Relaxed point defects in SiS2 (P-3m1)

Each is one defect in a periodic cell, named by the atoms that it adds and removes. Nearby atoms may have rearranged, and its site needn't be the most stable one. Unless it was free, the lattice is the bulk crystal's, which may come from another functional.

One Si vacancy (S48Si23), relaxed in r2SCAN:
71
Lattice="-9.8663 -5.6963 0 9.8663 -5.6963 0 0 0 12.4142" pbc="T T T"
S 5.025 -6.614 1.2
S -3.216 -3.733 1.2
S -1.671 -6.7 1.271
S 1.641 -6.698 1.287
S -4.98 -6.622 1.287
S -0.073 -3.86 1.27
S -6.516 -3.762 1.306
S 3.229 -3.793 1.271
S 6.487 -3.83 1.27
S 0.005 -9.389 1.555
S -8.13 -6.693 1.555
S -0.112 -0.065 1.783
S -1.64 -10.434 4.925
S -6.566 -7.592 4.925
S -3.28 -7.591 4.921
S 0.008 -7.586 4.925
S 3.297 -7.588 4.917
S -8.212 -4.741 4.922
S -4.924 -4.743 4.917
S -1.637 -4.742 4.921
S 1.652 -4.741 4.921
S 4.941 -4.742 4.921
S -3.277 -1.892 4.919
S 0.01 -1.899 4.925
Si -4.925 -8.539 6.234
Si -1.636 -8.538 6.236
Si 1.653 -8.539 6.234
Si -9.858 -5.691 6.234
Si -6.569 -5.691 6.234
Si -3.281 -5.692 6.23
Si 0.009 -5.691 6.234
Si 3.297 -5.691 6.23
Si 6.586 -5.69 6.234
Si -4.927 -2.844 6.226
Si -1.635 -2.844 6.234
Si 1.654 -2.843 6.236
S -3.284 -9.488 7.546
S 0.008 -9.49 7.545
S -8.215 -6.64 7.545
S -4.924 -6.639 7.544
S -1.638 -6.641 7.545
S 1.655 -6.641 7.544
S 4.942 -6.642 7.54
S -6.566 -3.79 7.541
S -3.282 -3.791 7.54
S 0.007 -3.795 7.546
S 3.295 -3.794 7.545
S -1.635 -0.944 7.544
S -1.677 -4.92 10.966
S 4.767 -4.688 10.966
S -3.268 -1.886 11.042
S -0.014 -7.692 11.115
S -3.351 -7.629 11.078
S 3.286 -7.575 11.065
S -4.918 -4.759 11.065
S 1.584 -4.783 11.078
S -8.177 -4.721 11.147
S 3.197 -1.862 11.115
S 8.163 -4.802 11.196
S -0.078 -1.922 11.196
Si 6.397 -5.541 12.128
Si -1.6 -3.082 12.128
Si -4.916 -2.838 12.343
Si -1.707 -8.652 12.381
Si 1.694 -8.618 12.355
Si -0.008 -5.786 12.388
Si -3.32 -5.748 12.352
Si 3.228 -5.697 12.352
Si -6.617 -5.616 12.355
Si 1.52 -2.848 12.381
Si 4.851 -2.81 12.388
